Relaxed surfaces of In8As7P (F-43m)

Miller indices refer to the conventional cell with roughly a = 12.3 Å. A slab's termination, or an adsorbate's site, needn't be the most stable one. Unless it was free, the lattice is the bulk crystal's, which may come from another functional.

A (110) slab (21 As, 24 In and 3 P atoms), relaxed in r2SCAN+rVV10 with the first 16 atoms held:
48
Lattice="8.5656 0 0 0 12.1135 0 0 0 25.0842" pbc="T T F"
As 2.138 3.028 11.487
As 6.428 3.028 11.487
In 4.283 4.541 11.493
In 0 4.569 11.527
As 2.145 9.085 11.493
As 6.421 9.085 11.493
In 0 10.598 11.488
In 4.283 10.626 11.453
As 0 0 13.631
In 2.144 1.516 13.631
In 6.422 1.516 13.631
P 0 6.057 13.631
As 4.283 6.062 13.631
In 2.104 7.545 13.631
In 6.461 7.545 13.631
As 4.283 12.109 13.631
As 2.15 2.814 6.945
As 6.416 2.814 6.945
As 2.166 8.951 6.945
As 6.399 8.951 6.945
In 0 4.091 7.689
In 4.283 4.127 7.657
In 0 10.205 7.658
In 4.283 10.265 7.716
In 2.182 1.539 9.274
In 6.383 1.539 9.274
In 2.141 7.637 9.254
In 6.425 7.637 9.254
As 0 0.049 9.367
P 4.283 0.049 9.391
As 0 6.093 9.363
As 4.283 6.098 9.355
As 2.134 3.081 15.758
As 6.431 3.081 15.758
In 0 4.636 15.807
As 2.135 9.109 15.764
As 6.431 9.109 15.764
In 4.283 4.605 15.862
In 4.283 10.639 15.852
In 0 10.653 15.862
In 2.157 1.09 17.438
In 6.409 1.09 17.438
In 2.144 7.157 17.486
In 6.422 7.157 17.486
P 4.283 11.976 18.039
As 0 5.85 18.17
As 4.283 5.86 18.206
As 0 11.932 18.191

A (110) slab (21 As, 24 In and 3 P atoms), relaxed in r2SCAN+rVV10:
48
Lattice="8.5656 0 0 0 12.1135 0 0 0 27.1952" pbc="T T F"
As 2.095 2.921 6.916
As 6.47 2.921 6.916
In 4.283 4.038 7.625
In 0 4.159 7.73
As 0 11.968 8.959
As 4.283 11.983 8.996
In 2.133 1.384 9.157
In 6.432 1.384 9.157
As 4.283 6.143 9.245
P 0 6.137 9.374
In 2.115 7.439 9.846
In 6.451 7.439 9.846
As 2.147 3.036 11.342
As 6.418 3.036 11.342
In 0 10.928 11.313
In 4.283 10.962 11.363
In 0 4.535 11.514
In 4.283 4.552 11.484
As 2.145 9.349 11.54
As 6.421 9.349 11.54
As 0 0.148 13.598
P 4.283 0.146 13.598
In 2.184 1.648 13.598
In 6.381 1.648 13.598
As 4.283 6.147 13.598
As 0 6.157 13.598
In 2.145 7.702 13.598
In 6.421 7.702 13.598
In 0 4.535 15.681
In 4.283 4.552 15.711
As 2.145 9.349 15.655
As 6.421 9.349 15.655
In 4.283 10.962 15.832
As 2.147 3.036 15.853
As 6.418 3.036 15.853
In 0 10.928 15.882
In 2.115 7.439 17.349
In 6.451 7.439 17.349
P 0 6.137 17.822
In 2.133 1.384 18.038
In 6.432 1.384 18.038
As 4.283 6.143 17.95
As 0 11.968 18.236
As 4.283 11.983 18.199
In 0 4.159 19.466
In 4.283 4.038 19.57
As 2.095 2.921 20.279
As 6.47 2.921 20.279

A (100) slab (14 As, 16 In and 2 P atoms), relaxed in r2SCAN+rVV10 with the first 12 atoms held:
32
Lattice="8.5656 0 0 0 8.5656 0 0 0 26.4817" pbc="T T F"
As 2.145 2.138 11.714
As 6.421 2.138 11.714
As 2.145 6.428 11.714
As 6.421 6.428 11.714
In 2.139 4.283 13.227
In 6.427 4.283 13.227
In 2.104 0 13.255
In 6.461 0 13.255
P 0 0 14.743
As 4.283 0 14.738
As 0 4.283 14.748
As 4.283 4.283 14.743
In 2.131 0 8.329
In 6.408 4.283 8.409
As 4.609 0 8.529
As 8.223 0 8.54
As 0.321 4.283 8.527
P 4.025 4.283 8.67
In 0.002 2.142 10.167
In 4.28 2.142 10.168
In 0.002 6.424 10.167
In 4.28 6.424 10.168
In 0.006 2.093 16.243
In 0.006 6.473 16.243
In 4.285 2.138 16.286
In 4.285 6.427 16.286
As 2.133 1.801 17.896
As 6.446 2.471 17.886
As 6.446 6.094 17.886
As 2.133 6.764 17.896
In 6.426 0 18.115
In 2.1 4.283 18.059

A (311) slab (21 As, 24 In and 3 P atoms), relaxed in r2SCAN+rVV10 with the first 16 atoms held:
48
Lattice="8.5656 0 0 -4.2828 14.2044 0 0 0 23.9316" pbc="T T F"
As 0 6.454 10.828
As 4.283 6.457 10.824
As -2.145 13.556 10.822
As 2.145 13.556 10.822
In 0 3.851 11.241
In 4.283 3.871 11.281
In -2.104 10.965 11.304
In 2.104 10.965 11.304
As 4.283 10.333 12.646
As 2.138 3.231 12.651
As 6.428 3.231 12.651
P 0 10.33 12.65
In 2.144 0.646 13.105
In 6.422 0.646 13.105
In 4.283 7.749 13.109
In 0 7.793 13.099
As -1.238 5.857 6.993
As 1.252 5.876 7.012
As -3.39 13.031 6.995
As -0.897 13.045 7.001
In -0.133 10.786 8.028
In 1.985 3.624 8.073
In 6.597 3.606 8.056
In 4.413 10.788 8.063
As 4.293 2.616 8.873
As 2.134 9.74 8.874
P 0.005 2.404 9.065
As -2.135 9.495 9.052
In 2.081 7.018 9.349
In 6.472 6.863 9.365
In 4.33 14.043 9.37
In -0.054 14.119 9.359
As -2.113 7.012 14.435
As 0.03 14.078 14.429
As 2.115 7.121 14.464
As 4.26 14.199 14.467
In 0.011 11.429 15.006
In 6.404 4.382 15.075
In 2.172 4.554 15.06
In 4.301 11.63 15.067
In 3.609 1.679 16.186
In 0.77 1.719 16.295
In 2.912 8.811 16.333
In 5.74 8.76 16.253
P 4.295 4.049 16.435
As -0.013 4.148 16.565
As -2.087 11.201 16.551
As 2.115 11.241 16.553

A (331) slab (28 As, 32 In and 4 P atoms), relaxed in r2SCAN+rVV10 with the first 32 atoms held:
64
Lattice="8.5656 0 0 4.2828 18.6682 0 0 0 24.4177" pbc="T T F"
In 2.139 8.353 9.949
In 6.427 8.353 9.949
In 4.283 17.685 9.952
In 8.566 17.72 9.98
As 4.283 6.878 10.297
As 8.566 6.873 10.298
As 6.428 16.211 10.294
As 10.704 16.211 10.294
In 2.179 2.431 11.345
In 6.387 2.431 11.345
In 4.283 11.808 11.297
In 8.566 11.788 11.337
P 4.283 0.983 11.686
As 8.566 0.987 11.685
As 6.421 10.317 11.69
As 10.71 10.317 11.69
In 4.283 5.894 12.731
In 6.422 15.231 12.728
In 10.71 15.231 12.728
In 8.566 5.929 12.759
As 2.138 4.421 13.073
As 6.428 4.421 13.073
As 4.283 13.751 13.077
As 8.566 13.756 13.076
In 4.283 0.017 14.076
In 6.461 9.308 14.124
In 10.67 9.308 14.124
In 4.283 18.666 14.116
As 4.283 7.865 14.464
P 8.566 7.86 14.465
As 6.428 17.195 14.469
As 10.704 17.195 14.469
As 2.178 8.931 7.303
As 6.388 8.931 7.303
As 4.283 18.184 7.285
As 8.566 18.194 7.315
In 2.136 0.924 7.589
In 6.43 0.924 7.589
In 8.566 10.272 7.61
In 4.283 10.381 7.672
As 2.154 3.296 8.707
As 6.412 3.296 8.707
As 8.566 12.659 8.694
P 4.283 12.688 8.756
In 4.283 4.751 8.905
In 6.396 14.051 8.945
In 10.735 14.051 8.945
In 8.566 4.694 8.986
In 2.138 3.201 15.582
In 6.427 3.201 15.582
In 4.283 12.495 15.579
In 8.566 12.512 15.58
As 4.283 1.749 16.004
As 8.566 1.747 16.025
As 6.432 11.061 16.031
As 10.699 11.061 16.031
In 8.566 6.243 16.446
In 4.283 6.187 16.495
In 6.407 15.479 16.477
In 10.724 15.479 16.477
P 4.283 14.455 17.282
As 2.119 5.158 17.429
As 6.447 5.158 17.429
As 8.566 14.454 17.45
